Relaxed point defects in MnCo7 (Fm-3m)

Each is one defect in a periodic cell, named by the atoms that it adds and removes. Nearby atoms may have rearranged, and its site needn't be the most stable one. Unless it was free, the lattice is the bulk crystal's, which may come from another functional.

One interstitial H atom (Co7HMn, net moment 15.7 μB), relaxed in r2SCAN with the lattice free:
9
Lattice="3.5671 0 -3.6003 -3.5671 -3.5671 0 -3.5671 3.5671 0" pbc="T T T"
Co -1.777 -1.78 -3.532
Mn -3.561 0.004 -3.542
Co 0.006 0.004 -3.492
Co -1.777 1.787 -3.532
Co -3.561 -1.808 -1.728
Co -5.373 0.004 -1.728
H -3.561 0.004 -1.688
Co -1.749 0.004 -1.728
Co -3.561 1.816 -1.728

One interstitial O atom (Co56Mn8O, net moment 127.8 μB), relaxed in r2SCAN with the lattice free:
65
Lattice="-7.1346 0 7.1254 0 7.1254 7.1254 0 7.1254 -7.1254" pbc="T T T"
Co -1.764 7.125 -5.359
Mn -0.016 3.581 -3.565
Co -1.764 5.331 -3.565
Mn -3.475 7.125 -3.565
Co -1.764 8.919 -3.565
Co -0.014 1.793 -1.772
Co -1.781 3.563 -1.779
Co -3.546 5.324 -1.764
Co 0 5.341 -1.782
Co -1.764 7.125 -1.771
Co -3.546 8.926 -1.764
Co 0 8.909 -1.782
Co -1.781 10.687 -1.779
Co -0.014 12.457 -1.772
Co -5.334 7.125 -1.63
Mn -0.016 0 0.016
Co -1.781 1.786 -0.002
Mn -3.561 3.562 -0.003
Co -0.001 3.562 -0.003
Co -1.781 5.338 -0.003
Co -3.549 7.125 0.012
Mn -0.016 7.125 -0.021
Co -1.781 8.912 -0.003
Mn -3.561 10.688 -0.003
Co -0.001 10.688 -0.003
Co -1.781 12.464 -0.002
Co -3.546 1.801 1.759
Co 0 1.783 1.776
Co -1.781 3.561 1.773
Co -3.56 5.336 1.771
Co -0.014 5.331 1.766
Co -5.348 7.125 1.776
Co -1.796 7.125 1.758
Co -3.56 8.914 1.771
Co -0.014 8.919 1.766
Co -1.781 10.689 1.773
Co -3.546 12.449 1.759
Co 0 12.467 1.776
Co -5.334 1.935 3.56
Mn -0.016 3.544 3.56
Co -3.549 3.577 3.56
Co -5.348 5.341 3.56
Co -1.796 5.322 3.56
Co -7.134 7.125 3.56
Mn -3.546 7.125 3.56
Co -0.187 7.125 3.56
Co -5.348 8.909 3.56
Co -1.796 8.928 3.56
Co -3.549 10.673 3.56
Co -5.334 12.315 3.56
Co -3.56 5.336 5.349
Co -5.348 7.125 5.344
Co -3.56 8.914 5.349
Co -5.351 3.575 5.353
Co -1.796 7.125 5.363
Co -5.351 10.675 5.353
Co -5.351 1.793 7.136
Co -5.351 5.332 7.11
Co -3.549 7.125 7.108
Co -5.351 8.918 7.11
Co -5.351 12.457 7.136
Co -5.334 7.125 8.75
Co -5.351 3.549 8.892
Co -5.351 10.701 8.892
O -5.411 7.125 10.685

One interstitial C atom (CCo56Mn8, net moment 126.1 μB), relaxed in r2SCAN with the lattice free:
65
Lattice="7.1164 0 -7.1164 -7.1164 -7.1164 0 0 7.1164 -7.1164" pbc="T T T"
Mn 3.561 3.558 -14.222
Co 5.332 5.329 -14.228
Mn 7.102 7.099 -14.222
Co 1.774 1.771 -14.14
Co 5.332 3.552 -12.451
Co 3.555 5.329 -12.451
Co 7.108 5.329 -12.451
Co 5.332 7.105 -12.451
Co 1.773 -0.016 -12.441
Co -0.013 1.77 -12.441
Co 3.561 1.771 -12.441
Co 1.774 3.558 -12.441
Co 1.773 -1.777 -10.68
Co -0.008 -0.011 -10.675
Co -1.774 1.77 -10.68
Co 1.774 1.771 -10.675
Co 5.321 1.771 -10.68
Co 3.556 3.552 -10.675
Mn 7.102 3.558 -10.681
Co 1.774 5.318 -10.68
Co 5.332 5.329 -10.675
Mn 3.561 7.099 -10.681
Co 1.774 -3.476 -8.893
Co -0.013 -1.777 -8.894
Co 3.561 -1.777 -8.893
Co -1.774 -0.016 -8.894
Co 1.774 -0.011 -8.893
Co 5.321 -0.016 -8.893
Co -3.473 1.771 -8.893
Co -0.008 1.771 -8.893
Co 3.556 1.771 -8.893
Co 7.02 1.771 -8.893
Co -1.774 3.558 -8.893
Co 1.774 3.553 -8.893
Co 5.321 3.558 -8.894
Co -0.013 5.318 -8.893
Co 3.561 5.318 -8.894
Co 1.774 7.017 -8.893
Co -0.009 -3.563 -7.111
Co -1.784 -1.788 -7.112
Co 1.774 -1.777 -7.106
Co -3.56 -0.012 -7.111
Mn -0.008 -0.011 -7.111
Co 3.556 -0.011 -7.111
Co -1.774 1.771 -7.106
Co 1.774 1.771 -7.111
Co 5.321 1.77 -7.106
Co -0.008 3.552 -7.111
Mn 3.556 3.552 -7.111
Co 1.773 5.318 -7.106
Co -1.784 -3.564 -5.335
Co -3.561 -1.788 -5.335
Co -0.008 -1.788 -5.335
Co -1.784 -0.011 -5.335
Co 1.774 -0.016 -5.346
Co -0.013 1.771 -5.346
Co 3.561 1.77 -5.346
Co 1.773 3.558 -5.346
Co -3.56 -3.563 -3.559
Mn -0.008 -3.564 -3.559
Co -1.784 -1.788 -3.558
Mn -3.561 -0.011 -3.559
Co -0.009 -0.012 -3.559
Co 1.774 1.771 -3.647
C -5.343 -5.346 -1.777

One interstitial He atom (Co56HeMn8, net moment 128 μB), relaxed in r2SCAN with the lattice free:
65
Lattice="7.1115 0 -7.1511 -7.1115 -7.1115 0 -7.1115 7.1115 0" pbc="T T T"
Co -1.784 -5.327 -7.142
Mn -3.556 -3.556 -7.143
Co 0 -3.543 -7.129
Co -5.327 -1.784 -7.142
Co -1.784 -1.784 -7.147
Co 1.784 -1.784 -7.147
Co -3.543 0 -7.129
Mn 0 0 -7.143
Co 3.543 0 -7.129
Co -5.327 1.784 -7.142
Co -1.784 1.784 -7.147
Co 1.784 1.784 -7.147
Co 0 3.543 -7.129
Mn -3.556 3.556 -7.143
Co -1.784 5.327 -7.142
Mn -7.111 0 -7.022
Co -3.558 -5.326 -5.358
Co -5.326 -3.558 -5.358
Co -1.786 -3.553 -5.358
Co -3.553 -1.786 -5.358
Co 0 -1.799 -5.377
Co -1.799 0 -5.377
Co 1.799 0 -5.377
Co -3.553 1.786 -5.358
Co 0 1.799 -5.377
Co -5.326 3.558 -5.358
Co -1.786 3.553 -5.358
Co -3.558 5.326 -5.358
Co 0 -5.314 -5.345
Co -5.314 0 -5.345
Co 5.314 0 -5.345
Co 0 5.314 -5.345
Co 0 0 -3.764
Co -1.779 -5.333 -3.577
Co -3.556 -3.556 -3.575
Mn 0 -3.57 -3.594
Co -5.333 -1.779 -3.577
Co -1.771 -1.771 -3.564
Co 1.771 -1.771 -3.564
Co -7.111 0 -3.576
Mn -3.57 0 -3.594
Mn 3.57 0 -3.594
Co -5.333 1.779 -3.577
Co -1.771 1.771 -3.564
Co 1.771 1.771 -3.564
Co -3.556 3.556 -3.575
Mn 0 3.57 -3.594
Co -1.779 5.333 -3.577
He 0 0 -1.899
Co -3.544 -5.32 -1.788
Co -7.111 -5.177 -1.763
Co -1.792 -3.568 -1.788
Co -5.32 -3.544 -1.788
Co -7.111 -1.78 -1.787
Co -3.568 -1.792 -1.788
Co -12.289 0 -1.763
Co -8.892 0 -1.787
Co -5.331 0 -1.787
Co -1.934 0 -1.763
Co -7.111 1.78 -1.787
Co -3.568 1.792 -1.788
Co -5.32 3.544 -1.788
Co -1.792 3.568 -1.788
Co -7.111 5.177 -1.763
Co -3.544 5.32 -1.788

One interstitial B atom (BCo56Mn8, net moment 126 μB), relaxed in r2SCAN with the lattice free:
65
Lattice="7.1194 0 -7.1194 -7.1194 -7.1194 0 0 7.1194 -7.1194" pbc="T T T"
Co 1.787 1.784 -14.115
Co 0.005 0.002 -10.692
Co 1.787 1.784 -10.694
Co 3.57 3.567 -10.692
Co 5.347 5.344 -10.694
Co 1.787 -3.421 -8.91
Co -0.007 -1.761 -8.911
Co -1.758 -0.01 -8.911
Co 1.787 0 -8.91
Co -3.418 1.784 -8.91
Co 0.003 1.784 -8.91
Co 3.572 1.784 -8.91
Co 6.992 1.784 -8.91
Co 1.787 3.569 -8.91
Co 5.333 3.579 -8.911
Co 3.582 5.329 -8.911
Co 1.787 6.989 -8.91
Mn -3.55 -3.553 -7.127
Co 0.012 -3.559 -7.134
Co -1.772 -1.775 -7.125
Co 1.788 -1.761 -7.115
Co -3.556 0.009 -7.134
Mn 0.005 0.002 -7.127
Co 3.57 0.002 -7.127
Co -1.758 1.785 -7.115
Co 1.787 1.784 -7.125
Co 5.333 1.784 -7.115
Co 0.005 3.567 -7.127
Co 1.787 5.329 -7.115
Co -1.772 -3.55 -5.35
Co -3.547 -1.775 -5.35
Co 0.002 -1.775 -5.35
Co 3.571 -1.775 -5.35
Co -1.772 -0.001 -5.35
Co 1.788 -0.01 -5.365
Co 5.347 0 -5.35
Co -0.007 1.785 -5.365
Co 3.582 1.784 -5.365
Co -1.772 3.568 -5.35
Co 1.787 3.579 -5.365
Co 0.003 5.344 -5.35
Co -0.007 -5.336 -5.336
Co 1.788 -3.541 -5.336
Co -5.333 -0.01 -5.336
Co -3.538 1.785 -5.336
Co 1.787 1.784 -3.705
Mn -3.553 -7.115 -3.57
Co -1.758 -5.336 -3.585
Mn -7.111 -3.556 -3.57
Co -3.556 -3.559 -3.566
Mn 0.005 -3.553 -3.573
Co -5.333 -1.761 -3.585
Co -1.772 -1.775 -3.575
Co 1.788 -1.79 -3.585
Mn -3.55 0.002 -3.573
Co 0.012 0.009 -3.566
Co -1.787 1.785 -3.585
B -5.332 -5.335 -1.79
Co -1.758 -3.541 -1.79
Co -3.538 -1.761 -1.79
Co -0.007 -1.79 -1.79
Co -1.787 -0.01 -1.79
Mn -7.111 -7.115 -0.011
Mn -3.553 -3.556 -0.011
Co -1.772 -1.775 -0.006
